Relaxed structures: Pca21 HfO2(110) on Pnma P2O5(100)

1 cell of HfO2(110) on 1 of P2O5(100), with [001] along [010]; the film is strained by −2.0% and −3.0% in the plane and +1.9% along its normal. The learned potential PET-MAD placed the film on the substrate, for up to three pairs of terminations. DFT then relaxed up to 6 Å on each side of the interface, with the rest of the substrate held and the rest of the film rigid, and the same atoms of each slab alone.

The interface (20 Hf, 80 O and 16 P atoms), relaxed in r2SCAN+rVV10:
116
Lattice="4.8876 0 0 0 7.0947 0 0 0 51.2" pbc="T T F"
O 3.651 6.561 6.732
P 3.666 5.934 8.026
O 0.006 4.971 8.308
O 2.451 4.96 8.324
O 3.665 2.228 8.432
P 1.223 4.912 9.315
O 3.667 6.874 9.31
P 3.665 1.339 9.569
O 1.217 3.374 9.666
O 1.219 5.878 10.39
O 0.008 1.429 10.559
O 2.433 1.428 10.558
P 1.22 2.371 10.877
O 3.665 4.155 11.227
O 1.221 2.894 12.233
P 3.666 4.648 12.596
O 2.451 5.58 12.943
O 4.88 5.58 12.943
O 3.666 1.127 13.026
O 3.666 3.616 13.774
P 1.222 5.626 13.923
P 3.666 2.079 14.108
O 1.222 0.069 14.257
O 1.222 4.675 15.005
O 0.007 2.033 15.088
O 2.437 2.033 15.088
P 1.222 1.107 15.428
O 3.666 6.475 15.756
O 1.222 0.62 16.798
P 3.666 5.988 17.126
O 3.666 2.42 17.549
O 2.451 5.062 17.466
O 4.88 5.062 17.466
O 3.666 7.026 18.297
P 1.222 5.016 18.447
P 3.666 1.468 18.631
O 1.222 3.479 18.78
O 1.222 5.967 19.528
O 0.007 1.515 19.611
O 2.437 1.515 19.611
P 1.222 2.447 19.96
O 3.671 4.181 20.308
O 1.222 2.944 21.328
P 3.662 4.725 21.658
O 2.451 5.678 21.95
O 4.873 5.674 21.972
O 3.672 1.245 22.162
O 3.641 3.743 22.887
P 1.226 5.771 22.946
O 1.232 0.251 23.166
P 3.678 2.21 23.238
O 1.238 4.891 24.087
O 0.043 2.18 24.198
O 2.482 2.104 24.266
P 1.227 1.18 24.449
O 1.151 0.418 25.674
O 2.34 2.486 27.456
O 4.396 5.242 27.522
O 4.815 2.545 27.642
Hf 1.154 0.892 27.899
Hf 1.109 4.178 27.971
O 1.949 6.118 28.147
O 4.287 0.501 28.84
Hf 3.607 2.409 29.297
Hf 3.628 5.788 29.358
O 1.817 1.355 29.716
O 2.38 4.054 29.663
O 4.865 4.109 29.733
O 2.401 6.184 31.139
O 4.229 1.828 31.189
O 4.825 6.258 31.251
Hf 1.183 4.505 31.431
Hf 1.164 0.806 31.569
O 1.796 2.719 32.118
O 4.244 4.179 32.472
Hf 3.626 6.075 33.028
Hf 3.613 2.407 33.165
O 2.385 0.634 33.313
O 4.846 0.725 33.398
O 1.785 5.083 33.365
O 2.403 2.773 34.85
O 4.827 2.864 34.934
O 4.228 5.509 34.881
Hf 1.17 1.089 35.083
Hf 1.181 4.519 35.218
O 1.807 6.416 35.787
O 4.252 0.772 36.147
Hf 3.626 2.671 36.715
Hf 3.613 6.098 36.852
O 2.385 4.325 37.001
O 1.785 1.68 37.052
O 4.846 4.417 37.085
O 2.403 6.464 38.537
O 4.228 2.105 38.569
O 4.827 6.556 38.621
Hf 1.17 4.781 38.77
Hf 1.181 1.116 38.905
O 1.807 3.013 39.474
O 4.261 4.47 39.842
Hf 3.604 6.386 40.357
Hf 3.631 2.674 40.508
O 2.382 0.933 40.684
O 1.8 5.352 40.748
O 4.846 0.996 40.802
O 2.438 3.072 42.21
O 4.283 5.844 42.226
O 4.835 3.107 42.288
Hf 1.199 1.385 42.604
Hf 1.187 4.762 42.643
O 1.876 6.67 43.084
O 4.442 1.046 43.899
Hf 3.577 3.001 43.975
Hf 3.643 6.262 44.027
O 2.404 4.637 44.297
O 1.995 1.919 44.404
O 4.819 4.693 44.457

The strained slab of Pca21 HfO2(110) alone (20 Hf and 40 O atoms), relaxed in r2SCAN+rVV10:
60
Lattice="4.8876 0 0 0 7.0947 0 0 0 30.24" pbc="T T F"
O 2.357 2.484 6.633
O 4.42 5.285 6.684
O 4.828 2.568 6.812
Hf 1.171 0.926 7.06
Hf 1.115 4.197 7.107
O 1.977 6.152 7.222
O 4.304 0.528 8.013
Hf 3.612 2.435 8.449
Hf 3.628 5.815 8.492
O 2.374 4.085 8.799
O 1.815 1.355 8.862
O 4.862 4.137 8.881
O 4.225 1.847 10.345
O 2.389 6.202 10.286
O 4.813 6.273 10.41
Hf 1.173 4.524 10.58
Hf 1.15 0.818 10.726
O 1.795 2.733 11.255
O 4.238 4.193 11.629
Hf 3.614 6.089 12.18
Hf 3.601 2.421 12.318
O 2.373 0.648 12.466
O 1.773 5.098 12.518
O 4.834 0.74 12.551
O 2.391 2.787 14.002
O 4.216 5.523 14.034
O 4.815 2.879 14.087
Hf 1.158 1.104 14.236
Hf 1.169 4.534 14.37
O 1.795 6.43 14.94
O 4.24 0.786 15.299
Hf 3.614 2.686 15.868
Hf 3.601 6.112 16.005
O 1.773 1.694 16.205
O 2.373 4.339 16.153
O 4.834 4.431 16.238
O 4.216 2.12 17.721
O 2.391 6.478 17.69
O 4.815 6.57 17.774
Hf 1.158 4.795 17.923
Hf 1.169 1.13 18.057
O 1.795 3.027 18.627
O 4.249 4.484 18.995
Hf 3.591 6.4 19.509
Hf 3.619 2.688 19.66
O 2.37 0.948 19.837
O 1.788 5.366 19.901
O 4.833 1.01 19.955
O 2.425 3.086 21.362
O 4.823 3.121 21.441
O 4.271 5.859 21.379
Hf 1.187 1.4 21.757
Hf 1.175 4.776 21.796
O 1.864 6.684 22.237
O 4.429 1.06 23.051
Hf 3.565 3.016 23.128
Hf 3.631 6.276 23.179
O 2.392 4.651 23.449
O 1.982 1.933 23.557
O 4.806 4.707 23.609

The interface (20 Hf, 80 O and 16 P atoms), relaxed in r2SCAN+rVV10:
116
Lattice="4.8876 0 0 0 7.0947 0 0 0 51.84" pbc="T T F"
O 3.651 6.561 6.609
P 3.666 5.934 7.902
O 0.006 4.971 8.184
O 2.451 4.96 8.201
O 3.665 2.228 8.309
P 1.223 4.912 9.192
O 3.667 6.874 9.187
P 3.665 1.339 9.445
O 1.217 3.374 9.543
O 1.219 5.878 10.266
O 0.008 1.429 10.435
O 2.433 1.428 10.434
P 1.22 2.371 10.753
O 3.665 4.155 11.104
O 1.221 2.894 12.11
P 3.666 4.648 12.472
O 2.451 5.58 12.82
O 4.88 5.58 12.82
O 3.666 1.127 12.903
O 3.666 3.616 13.651
P 1.222 5.626 13.8
P 3.666 2.079 13.984
O 1.222 0.069 14.133
O 1.222 4.675 14.881
O 0.007 2.033 14.964
O 2.437 2.033 14.964
P 1.222 1.107 15.305
O 3.666 6.475 15.633
O 1.222 0.62 16.674
P 3.666 5.988 17.003
O 2.451 5.062 17.343
O 4.88 5.062 17.343
O 3.666 2.42 17.426
O 3.666 7.026 18.174
P 1.222 5.016 18.323
P 3.666 1.468 18.507
O 1.222 3.479 18.656
O 1.222 5.967 19.404
O 0.007 1.515 19.488
O 2.437 1.515 19.488
P 1.222 2.448 19.839
O 3.675 4.21 20.207
O 1.223 2.951 21.205
P 3.664 4.769 21.551
O 2.451 5.722 21.835
O 4.87 5.728 21.858
O 3.677 1.295 22.049
O 3.644 3.79 22.788
P 1.227 5.85 22.829
O 1.244 0.328 23.034
P 3.688 2.252 23.131
O 1.231 4.968 23.973
O 0.05 2.223 24.098
O 2.508 2.137 24.183
P 1.239 1.234 24.359
O 1.162 0.326 25.492
O 1.219 2.725 26.774
Hf 0.839 0.804 27.652
Hf 1.031 4.423 27.817
O 4.66 6.038 27.782
O 2.184 6.087 27.84
O 3.92 1.558 27.935
O 4.643 3.989 29.327
O 1.515 1.364 29.409
O 2.211 3.943 29.429
Hf 3.417 5.757 29.463
Hf 3.435 2.254 29.725
O 4.009 0.364 30.351
O 1.565 6.035 30.595
Hf 0.974 4.146 31.238
Hf 0.967 0.686 31.377
O 4.64 2.474 31.516
O 4.009 5.098 31.547
O 2.206 2.381 31.594
O 4.651 0.332 33.04
O 2.187 0.24 33.124
O 1.588 4.691 33.072
Hf 3.417 2.015 33.274
Hf 3.428 5.68 33.408
O 4.054 3.783 33.978
O 1.612 2.333 34.337
Hf 0.986 0.433 34.905
Hf 0.973 4.101 35.043
O 4.033 1.425 35.242
O 4.633 5.874 35.191
O 2.206 5.783 35.276
O 4.651 3.735 36.727
O 1.588 0.999 36.759
O 2.187 3.644 36.812
Hf 3.417 5.419 36.961
Hf 3.428 1.989 37.095
O 4.054 0.092 37.665
O 1.612 5.736 38.024
Hf 0.986 3.837 38.593
Hf 0.973 0.41 38.73
O 4.633 2.183 38.878
O 4.033 4.828 38.93
O 2.206 2.091 38.963
O 4.649 0.05 40.419
O 1.581 4.412 40.46
O 2.197 7.048 40.491
Hf 3.408 1.746 40.621
Hf 3.414 5.363 40.767
O 4.034 3.482 41.41
O 1.576 2.071 41.666
Hf 0.994 0.169 42.268
O 3.952 1.073 42.596
Hf 0.975 3.757 42.576
O 4.66 5.568 42.58
O 2.2 5.526 42.684
O 1.485 0.867 44.05
O 4.622 3.417 44.212
Hf 3.483 5.105 44.198
Hf 3.293 1.584 44.348
O 2.218 3.497 44.272
O 3.692 6.841 45.165

The strained slab of Pca21 HfO2(110) alone (20 Hf and 40 O atoms), relaxed in r2SCAN+rVV10:
60
Lattice="4.8876 0 0 0 7.0947 0 0 0 32" pbc="T T F"
O 1.249 2.769 6.855
Hf 0.866 0.931 7.66
Hf 1.037 4.508 7.813
O 4.665 6.12 7.753
O 2.18 6.201 7.799
O 3.93 1.624 7.97
O 4.65 4.085 9.325
O 1.5 1.454 9.417
O 2.222 4.046 9.421
Hf 3.425 5.863 9.435
Hf 3.44 2.352 9.734
O 4 0.451 10.364
O 1.567 6.129 10.579
Hf 0.976 4.244 11.233
Hf 0.963 0.77 11.382
O 4.643 2.567 11.517
O 4.013 5.191 11.544
O 2.204 2.47 11.591
O 4.65 0.422 13.04
O 2.187 0.331 13.124
O 1.588 4.781 13.071
Hf 3.417 2.106 13.273
Hf 3.428 5.771 13.408
O 4.054 3.874 13.977
O 1.611 2.423 14.336
Hf 0.985 0.524 14.905
Hf 0.973 4.191 15.042
O 4.032 1.515 15.242
O 4.632 5.965 15.191
O 2.206 5.873 15.275
O 4.65 3.826 16.727
O 1.588 1.089 16.758
O 2.187 3.734 16.811
Hf 3.417 5.509 16.96
Hf 3.428 2.079 17.095
O 4.054 0.182 17.664
O 1.611 5.827 18.024
Hf 0.985 3.927 18.592
Hf 0.973 0.5 18.729
O 4.632 2.273 18.878
O 4.032 4.918 18.929
O 2.206 2.182 18.962
O 4.648 0.14 20.418
O 2.196 0.043 20.491
O 1.581 4.502 20.459
Hf 3.407 1.837 20.62
Hf 3.414 5.453 20.767
O 4.034 3.572 21.409
O 1.576 2.161 21.666
Hf 0.994 0.259 22.267
O 3.951 1.163 22.595
Hf 0.974 3.848 22.575
O 4.659 5.658 22.579
O 2.2 5.616 22.683
O 1.484 0.957 24.05
O 4.622 3.507 24.212
Hf 3.482 5.195 24.197
Hf 3.292 1.675 24.347
O 2.217 3.587 24.271
O 3.691 6.932 25.164
